Relaxed structures: RaPtCl6

In RaPtCl6, a fraction x of the Cl atoms was replaced by Br. Every composition used one cell of 8 atoms with 6 of these sites, and the atoms and the lattice relaxed.

RaPtCl6 (R-3m), relaxed in mBEEF (VASP):
{"group": "R-3m", "cell": {"a": 9.759, "c": 8.191}, "sites": [["Cl", "18h", 0.1107, 0.2215, 0.6672], ["Pt", "3b", 0, 0, 0.5], ["Ra", "3a", 0, 0, 0]]}

RaPtBr2Cl4 (C2), relaxed in PBEsol (VASP):
{"group": "C2", "cell": {"a": 7.686, "b": 9.954, "c": 6.144, "beta": 109.36}, "sites": [["Br", "4c", 0.1227, 0.6747, 0.7935], ["Cl", "4c", 0.111, 0.3335, 0.78], ["Cl", "4c", 0.2157, 0.0002, 0.5572], ["Pt", "2b", 0, 0.4998, 0.5], ["Ra", "2a", 0, 0.9834, 0]]}

RaPtBr2Cl4 (C2), relaxed in r2SCAN (VASP):
{"group": "C2", "cell": {"a": 7.789, "b": 10.033, "c": 6.236, "beta": 108.73}, "sites": [["Br", "4c", 0.1193, 0.6734, 0.7894], ["Cl", "4c", 0.1098, 0.3338, 0.777], ["Cl", "4c", 0.2181, 0.9996, 0.5587], ["Pt", "2b", 0, 0.4992, 0.5], ["Ra", "2a", 0, 0.987, 0]]}

RaPtBr2Cl4 (C2), relaxed in mBEEF (VASP):
{"group": "C2", "cell": {"a": 7.89, "b": 10.407, "c": 6.39, "beta": 110.89}, "sites": [["Br", "4c", 0.1224, 0.6673, 0.7876], ["Cl", "4c", 0.1087, 0.3419, 0.7727], ["Cl", "4c", 0.2221, 0.0015, 0.5493], ["Pt", "2b", 0, 0.5014, 0.5], ["Ra", "2a", 0, 0.977, 0]]}

RaPtBr3Cl3 (Cm), relaxed in PBEsol (VASP):
{"group": "Cm", "cell": {"a": 7.903, "b": 9.851, "c": 6.368, "beta": 111.72}, "sites": [["Br", "2a", 0.2993, 0.5, 0.4573], ["Br", "4b", 0.3819, 0.1726, 0.2026], ["Cl", "2a", 0.2256, 0, 0.5536], ["Cl", "4b", 0.1132, 0.3326, 0.7782], ["Pt", "2a", 0.0026, 0.5, 0.5007], ["Ra", "2a", 0.4823, 0.5, 0.0268]]}

RaPtBr3Cl3 (Cm), relaxed in r2SCAN (VASP):
{"group": "Cm", "cell": {"a": 8.017, "b": 9.967, "c": 6.429, "beta": 111.05}, "sites": [["Br", "2a", 0.2942, 0.5, 0.4532], ["Br", "4b", 0.3845, 0.1723, 0.2079], ["Cl", "2a", 0.2267, 0, 0.5546], ["Cl", "4b", 0.1114, 0.3341, 0.7772], ["Pt", "2a", 0.0018, 0.5, 0.5016], ["Ra", "2a", 0.4854, 0.5, 0.0206]]}

RaPtBr3Cl3 (Cm), relaxed in mBEEF (VASP):
{"group": "Cm", "cell": {"a": 8.128, "b": 10.335, "c": 6.609, "beta": 113.31}, "sites": [["Br", "2a", 0.2932, 0.5, 0.4634], ["Br", "4b", 0.3819, 0.1648, 0.2092], ["Cl", "2a", 0.2342, 0, 0.5478], ["Cl", "4b", 0.114, 0.3398, 0.769], ["Pt", "2a", 0.0032, 0.5, 0.4985], ["Ra", "2a", 0.4777, 0.5, 0.034]]}

RaPtBr5Cl (Cm), relaxed in PBEsol (VASP):
{"group": "Cm", "cell": {"a": 7.97, "b": 9.969, "c": 6.476, "beta": 111.26}, "sites": [["Br", "2a", 0.2966, 0.5, 0.4594], ["Br", "4b", 0.1112, 0.324, 0.7832], ["Br", "4b", 0.384, 0.1733, 0.2038], ["Cl", "2a", 0.2225, 0, 0.5434], ["Pt", "2a", 0.4995, 0, 0.4962], ["Ra", "2a", 0.4911, 0.5, 0.027]]}

RaPtBr5Cl (Cm), relaxed in r2SCAN (VASP):
{"group": "Cm", "cell": {"a": 8.084, "b": 10.144, "c": 6.572, "beta": 110.79}, "sites": [["Br", "2a", 0.293, 0.5, 0.457], ["Br", "4b", 0.1095, 0.3265, 0.7803], ["Br", "4b", 0.3861, 0.1715, 0.2091], ["Cl", "2a", 0.224, 0, 0.5431], ["Pt", "2a", 0.4993, 0, 0.4966], ["Ra", "2a", 0.4925, 0.5, 0.0246]]}

RaPtBr5Cl (Cm), relaxed in mBEEF (VASP):
{"group": "Cm", "cell": {"a": 8.195, "b": 10.533, "c": 6.761, "beta": 113.17}, "sites": [["Br", "2a", 0.2904, 0.5, 0.4673], ["Br", "4b", 0.1111, 0.3333, 0.7737], ["Br", "4b", 0.3843, 0.1643, 0.2117], ["Cl", "2a", 0.2291, 0, 0.5349], ["Pt", "2a", 0.0003, 0.5, 0.4953], ["Ra", "2a", 0.4895, 0.5, 0.0318]]}

RaPtBr6 (R-3m), relaxed in HSE06 (VASP):
{"group": "R-3m", "cell": {"a": 10.644, "c": 8.332}, "sites": [["Br", "18h", 0.1092, 0.2184, 0.673], ["Pt", "3b", 0, 0, 0.5], ["Ra", "3a", 0, 0, 0]]}

RaPtBr6 (R-3m), relaxed in PBEsol (VASP):
{"group": "R-3m", "cell": {"a": 10.052, "c": 8.333}, "sites": [["Br", "18h", 0.1026, 0.5513, 0.3409], ["Pt", "3b", 0, 0, 0.5], ["Ra", "3a", 0, 0, 0]]}

RaPtBr6 (R-3m), relaxed in mBEEF (VASP):
{"group": "R-3m", "cell": {"a": 10.654, "c": 8.386}, "sites": [["Br", "18h", 0.1091, 0.2181, 0.6718], ["Pt", "3b", 0, 0, 0.5], ["Ra", "3a", 0, 0, 0]]}
